Relaxed structures: MoSi2 on Cd2SeTe(001)

The contact is strained to fit the semiconductor's face, in one or more orientations, and the learned potential PET-MAD chose the terminations. DFT then relaxed each cell, with the semiconductor's middle held.

A periodic cell with two interfaces (Cd16Mo14Se8Si25Te10), relaxed in r2SCAN:
73
Lattice="4.5002 4.5008 0 -4.5002 4.5008 0 -0.3853 -2.247 40.861" pbc="T T T"
Cd -2.25 2.25 0
Cd 2.25 2.25 0
Te 0 2.25 1.693
Te 0 6.751 1.693
Cd 0 0 3.385
Cd 0 4.501 3.385
Se -2.25 4.501 4.854
Se 2.25 4.501 4.854
Cd -2.25 2.25 6.324
Cd 2.25 2.25 6.324
Te -0.004 2.247 8.01
Te -0.004 6.747 8.01
Cd -0.037 -0.004 9.706
Cd -0.037 4.497 9.706
Se -2.288 4.494 11.158
Se 2.212 4.495 11.158
Cd -2.242 2.245 12.626
Cd 2.259 2.245 12.626
Te -0.031 2.236 14.377
Te -0.033 6.736 14.377
Mo -0.191 -0.016 16.255
Mo -0.191 4.485 16.255
Si -1.212 2.234 16.989
Si -1.211 6.735 16.989
Si -2.455 4.486 17.414
Si 2.046 4.485 17.413
Mo 0.961 2.235 18.241
Mo 0.96 6.736 18.242
Si -0.176 -0.015 18.782
Si -0.176 4.484 18.782
Si -1.3 2.235 19.509
Si -1.299 6.736 19.512
Mo -2.427 4.486 20.149
Mo 2.073 4.484 20.149
Si -3.545 2.235 20.762
Si 0.953 2.235 20.763
Si -0.194 -0.014 21.431
Si -0.194 4.484 21.431
Mo -1.319 2.235 22.11
Mo 3.182 2.235 22.111
Si -2.434 4.487 22.735
Si 2.067 4.484 22.735
Si -3.589 2.235 23.387
Si 0.923 2.235 23.413
Mo -0.202 -0.02 24.06
Mo -0.201 4.491 24.06
Si -1.337 2.235 24.651
Si 3.187 2.235 24.688
Si -2.451 4.491 25.381
Si 2.049 4.479 25.381
Mo 0.919 2.235 25.957
Mo -3.605 2.234 26.051
Si -0.184 -0.007 26.695
Si -0.184 4.477 26.696
Si -1.298 2.235 27.172
Si 3.088 2.236 27.227
Mo -2.444 4.473 27.953
Mo 2.057 4.498 27.952
Si -3.164 2.236 28.537
Te -0.304 0.017 29.83
Te -0.304 4.469 29.83
Cd -0.374 2.243 31.641
Cd -0.404 6.746 31.575
Se -2.642 2.252 33.055
Se 1.879 2.252 33.065
Cd -2.635 4.504 34.537
Cd 1.865 4.504 34.537
Te -0.385 0.003 36.23
Te -0.385 4.504 36.23
Cd -0.385 2.254 37.921
Cd -0.385 6.755 37.921
Se -2.635 2.254 39.391
Se 1.865 2.254 39.391

A periodic cell with two interfaces (Cd18Mo16Se10Si32Te8), relaxed in r2SCAN:
84
Lattice="4.5002 4.5008 0 -4.5002 4.5008 0 -2.2047 -0.0114 44.2006" pbc="T T T"
Cd -2.25 2.25 0
Cd 2.25 2.25 0
Te 0 2.25 1.693
Te 0 6.751 1.693
Cd -4.5 4.501 3.385
Cd 0 4.501 3.385
Se -2.25 4.501 4.854
Se 2.25 4.501 4.854
Cd -2.25 2.25 6.324
Cd -2.25 6.751 6.324
Te -0.011 2.247 8.025
Te 0.011 6.747 7.989
Cd -4.494 4.467 9.699
Cd 0.007 4.529 9.7
Se 2.242 4.221 11.109
Se -2.259 4.76 11.109
Cd -1.778 2.241 11.722
Si 0.088 2.238 13.539
Si 0.085 6.739 13.606
Si -2.235 4.528 13.667
Si 2.265 4.454 13.667
Mo -2.192 2.24 14.891
Mo -4.471 4.477 14.9
Mo 0.029 4.502 14.9
Mo -2.22 6.741 14.934
Si 0.034 2.239 16.153
Si -2.22 4.482 16.197
Si 2.28 4.498 16.197
Si 0.052 6.74 16.166
Si -2.207 2.239 17.5
Si -4.464 4.492 17.497
Si 0.037 4.487 17.497
Si -2.214 6.74 17.499
Mo 0.037 2.239 18.799
Mo -2.211 4.489 18.801
Mo 2.289 4.49 18.801
Mo 0.039 6.74 18.801
Si -2.21 2.239 20.084
Si -4.462 4.49 20.084
Si 0.038 4.489 20.084
Si -2.212 6.74 20.084
Si 0.039 2.239 21.437
Si -2.212 4.49 21.438
Si 2.288 4.489 21.438
Si 0.038 6.74 21.435
Mo -2.211 2.239 22.727
Mo -4.462 4.49 22.723
Mo 0.039 4.489 22.723
Mo -2.213 6.74 22.727
Si 0.038 2.239 24.026
Si -2.212 4.49 24.025
Si 2.289 4.489 24.025
Si 0.038 6.74 24.018
Si -4.461 4.491 25.35
Si 0.039 4.487 25.35
Si -2.207 2.239 25.362
Si -2.218 6.74 25.363
Mo 0.038 2.239 26.631
Mo -2.211 4.49 26.604
Mo 2.289 4.49 26.604
Mo 0.038 6.739 26.6
Si -2.28 2.24 27.941
Si -2.147 6.741 27.94
Si -4.46 4.43 27.958
Si 0.04 4.547 27.958
Se -4.46 4.521 30.34
Se 0.039 4.458 30.34
Cd -1.706 2.238 30.403
Cd -2.714 6.74 30.404
Cd 0.042 6.739 31.962
Te -1.994 2.239 33.262
Te -2.421 6.74 33.263
Cd -2.206 4.489 34.931
Cd 2.294 4.489 34.932
Se -4.456 4.483 36.407
Se 0.044 4.496 36.407
Cd 0.045 2.239 37.876
Cd 0.045 6.74 37.876
Te -2.205 2.239 39.569
Te -2.205 6.74 39.569
Cd -2.205 4.489 41.261
Cd 2.296 4.489 41.261
Se -4.455 4.489 42.731
Se 0.045 4.489 42.731
